Relaxed structures: R-3c LaAlO3(0001) on Cmc21 Si2N2O(100)

2 cells of LaAlO3(0001) on 2 of Si2N2O(100), with [2-1-10] along [010]; the film is strained by +4.7% and +2.6% in the plane and −1.3% along its normal. The learned potential PET-MAD placed the film on the substrate, for up to three pairs of terminations. DFT then relaxed up to 6 Å on each side of the interface, with the rest of the substrate held and the rest of the film rigid, and the same atoms of each slab alone.

The interface (18 Al, 18 La, 40 N, 74 O and 40 Si atoms), relaxed in r2SCAN+rVV10:
190
Lattice="0 5.4893 0 -9.6977 0 0 0 0 56" pbc="T T F"
O -9.358 1.614 7.019
O -4.509 1.614 7.019
Si -9.64 1.877 8.488
Si -4.791 1.877 8.488
Si -7.298 3.494 9.046
Si -2.449 3.494 9.046
N -6.482 2.065 9.06
N -1.633 2.065 9.06
N -8.938 3.452 9.084
N -4.09 3.452 9.084
N -6.495 4.841 9.578
N -1.646 4.841 9.578
N -8.952 0.736 9.676
N -4.103 0.736 9.676
Si -7.286 0.851 9.978
Si -2.437 0.851 9.978
Si -9.667 4.72 9.986
Si -4.818 4.72 9.986
O -6.991 1.145 11.551
O -2.143 1.145 11.551
O -9.474 4.321 11.551
O -4.625 4.321 11.551
Si -7.274 0.83 13.12
Si -2.425 0.83 13.12
Si -4.85 4.659 13.12
Si -0.001 4.659 13.12
N -8.948 0.682 13.482
N -4.1 0.682 13.482
N -6.524 4.807 13.482
N -1.675 4.807 13.482
N -6.524 2.062 14.059
N -1.675 2.062 14.059
N -8.948 3.427 14.059
N -4.1 3.427 14.059
Si -4.85 1.915 14.422
Si -0.001 1.915 14.422
Si -7.274 3.575 14.422
Si -2.425 3.575 14.422
O -9.443 1.574 15.989
O -4.594 1.574 15.989
O -7.019 3.915 15.989
O -2.17 3.915 15.989
Si -4.85 1.915 17.557
Si -0.001 1.915 17.557
Si -7.274 3.575 17.557
Si -2.425 3.575 17.557
N -6.524 2.062 17.92
N -1.675 2.062 17.92
N -8.948 3.427 17.92
N -4.1 3.427 17.92
N -8.948 0.682 18.497
N -4.1 0.682 18.497
N -6.524 4.807 18.497
N -1.675 4.807 18.497
Si -7.274 0.83 18.859
Si -2.425 0.83 18.859
Si -4.85 4.659 18.859
Si -0.001 4.659 18.859
O -7.019 1.171 20.427
O -2.17 1.171 20.427
O -9.443 4.319 20.427
O -4.594 4.319 20.427
Si -7.274 0.83 21.994
Si -2.425 0.83 21.994
Si -4.85 4.659 21.994
Si -0.001 4.659 21.994
N -8.948 0.682 22.357
N -4.1 0.682 22.357
N -6.524 4.807 22.357
N -1.675 4.807 22.357
N -6.524 2.062 22.934
N -1.675 2.062 22.934
N -8.948 3.427 22.934
N -4.1 3.427 22.934
Si -4.85 1.915 23.296
Si -0.001 1.915 23.296
Si -7.274 3.575 23.296
Si -2.425 3.575 23.296
O -2.13 3.912 24.817
O -4.543 1.56 24.878
O -9.451 1.658 24.896
O -7.093 4.011 24.855
Si -4.816 1.945 26.448
Si -7.261 3.664 26.43
Si -2.45 3.724 26.381
Si -0.023 2.018 26.451
N -6.521 2.126 26.672
N -4.106 3.514 26.731
N -1.675 2.264 26.879
N -8.926 3.516 26.943
N -1.696 5.107 27.029
N -6.523 4.884 27.396
N -8.932 0.817 27.462
N -4.124 0.749 27.577
Si -0.158 4.801 27.705
Si -7.162 0.941 27.753
Si -2.4 0.979 27.819
Si -4.866 4.606 27.853
O -0.763 4.197 29.127
O -6.696 1.55 29.213
O -4.91 3.785 29.252
O -1.807 1.17 29.351
La -9.034 2.447 29.713
O -8.76 0.174 30.016
Al -5.713 2.671 30.472
Al -0.839 5.373 30.585
O -4.811 1.402 31.422
O -7.369 2.667 31.43
O -2.475 5.097 31.537
La -2.611 2.667 31.561
La -7.276 5.385 31.648
O -0.476 1.438 31.698
O -5.166 4.024 31.736
O -0.08 4.049 31.697
Al -4.119 5.397 32.497
Al -9.08 2.714 32.758
O -3.155 1.278 33.604
O -5.721 0.195 33.746
O -8.33 1.226 33.659
La -5.745 2.701 33.742
O -7.997 3.965 33.735
O -3.473 3.996 33.733
La -0.994 5.422 33.735
O -0.883 2.886 33.865
Al -2.543 2.708 34.806
Al -7.4 5.449 34.811
O -6.795 1.431 35.877
O -1.59 1.428 35.887
O -4.189 2.498 35.886
La -9.046 2.688 35.884
O -6.439 4.173 35.887
O -1.946 4.176 35.877
O -9.038 5.242 35.886
La -4.197 5.433 35.884
Al -5.811 2.695 36.958
Al -0.962 5.44 36.958
O -2.581 0.148 38.031
O -9.674 1.214 38.04
O -5.18 1.216 38.025
La -2.583 2.703 38.032
O -7.43 2.893 38.031
O -4.825 3.959 38.04
O -0.332 3.961 38.025
La -7.431 5.448 38.032
Al -9.044 2.696 39.107
Al -4.195 5.441 39.107
O -8.055 1.428 40.184
O -3.562 1.431 40.175
O -0.956 2.498 40.184
La -5.813 2.688 40.181
O -8.411 4.176 40.175
O -3.206 4.173 40.184
O -5.805 5.242 40.184
La -0.964 5.433 40.181
Al -2.578 2.695 41.255
Al -7.427 5.44 41.255
O -9.046 0.148 42.328
O -6.441 1.214 42.337
O -1.948 1.216 42.322
La -9.048 2.703 42.33
O -4.197 2.893 42.328
O -6.797 3.961 42.322
O -1.593 3.959 42.337
La -4.199 5.448 42.33
Al -5.808 2.718 43.392
Al -0.979 5.436 43.426
O -5.271 4.269 44.399
O -2.594 5.257 44.433
La -7.508 5.447 44.409
O -0.304 1.42 44.499
O -4.788 1.518 44.479
O -7.42 2.479 44.529
La -2.522 2.67 44.467
O -0.008 4.16 44.544
Al -4.205 5.484 45.477
Al -9.085 2.682 45.733
O -3.723 3.933 46.407
O -5.811 0.241 46.548
La -5.788 2.736 46.529
O -3.174 1.16 46.613
O -8.443 1.172 46.75
O -1.109 2.84 46.663
O -8.012 3.978 46.675
La -1.046 5.446 46.679
Al -7.375 5.434 47.489
Al -2.739 3.003 47.62
O -2.204 4.532 48.466
O -4.15 2.447 48.609
La -4.338 0.144 48.719
O -6.582 5.333 48.994

The strained slab of R-3c LaAlO3(0001) alone (18 Al, 18 La and 54 O atoms), relaxed in r2SCAN+rVV10:
90
Lattice="0 5.4893 0 -9.6977 0 0 0 0 33.6" pbc="T T F"
O -6.715 2.915 6.925
La -8.931 2.531 7.137
O -9.051 0.195 7.312
O -1.325 3.64 7.441
Al -0.79 5.167 8.295
Al -5.886 2.724 8.405
O -4.812 1.49 9.136
La -2.493 2.705 9.225
O -5.235 4.168 9.234
O -2.44 5.309 9.243
O -0.383 1.484 9.275
La -7.453 5.407 9.34
O -7.431 2.399 9.357
O -9.52 4.213 9.502
Al -4.162 5.466 10.17
Al -9.035 2.658 10.415
O -5.815 0.184 11.371
O -8.461 1.137 11.416
O -3.243 1.24 11.4
O -3.534 3.988 11.354
La -1.024 5.471 11.437
La -5.741 2.696 11.477
O -0.951 2.887 11.461
O -7.967 3.869 11.501
Al -2.568 2.709 12.475
Al -7.431 5.426 12.503
O -6.798 1.443 13.566
O -1.593 1.44 13.576
O -4.191 2.509 13.576
La -9.048 2.7 13.573
O -6.441 4.185 13.576
O -1.949 4.188 13.566
O -9.04 5.254 13.576
La -4.199 5.445 13.573
Al -5.813 2.707 14.647
Al -0.965 5.452 14.647
O -2.583 0.16 15.72
O -9.676 1.226 15.729
O -5.183 1.228 15.714
La -2.585 2.715 15.722
O -7.432 2.905 15.72
O -4.828 3.971 15.729
O -0.334 3.973 15.714
La -7.434 5.46 15.722
Al -9.046 2.708 16.796
Al -4.197 5.452 16.796
O -8.058 1.44 17.874
O -3.565 1.443 17.864
O -0.959 2.509 17.873
La -5.816 2.7 17.871
O -8.414 4.188 17.864
O -3.209 4.185 17.874
O -5.808 5.254 17.873
La -0.967 5.445 17.871
Al -2.581 2.707 18.945
Al -7.43 5.452 18.945
O -9.049 0.16 20.018
O -6.444 1.226 20.026
O -1.95 1.228 20.012
La -9.05 2.715 20.019
O -4.2 2.905 20.018
O -6.799 3.973 20.012
O -1.595 3.971 20.026
La -4.201 5.46 20.019
Al -5.811 2.73 21.081
Al -0.982 5.448 21.115
O -5.274 4.281 22.088
O -2.596 5.269 22.122
La -7.51 5.458 22.099
O -0.307 1.432 22.188
O -4.79 1.53 22.168
O -7.422 2.491 22.219
La -2.525 2.682 22.157
O -0.011 4.172 22.234
Al -4.208 0.006 23.167
Al -9.088 2.694 23.422
O -3.725 3.945 24.096
O -5.814 0.252 24.238
La -5.791 2.748 24.218
O -3.177 1.172 24.302
O -8.445 1.184 24.439
O -1.111 2.852 24.353
O -8.015 3.99 24.364
La -1.048 5.458 24.369
Al -7.378 5.446 25.179
Al -2.741 3.014 25.309
O -2.206 4.544 26.156
O -4.152 2.459 26.299
La -4.34 0.156 26.409
O -6.584 5.345 26.683
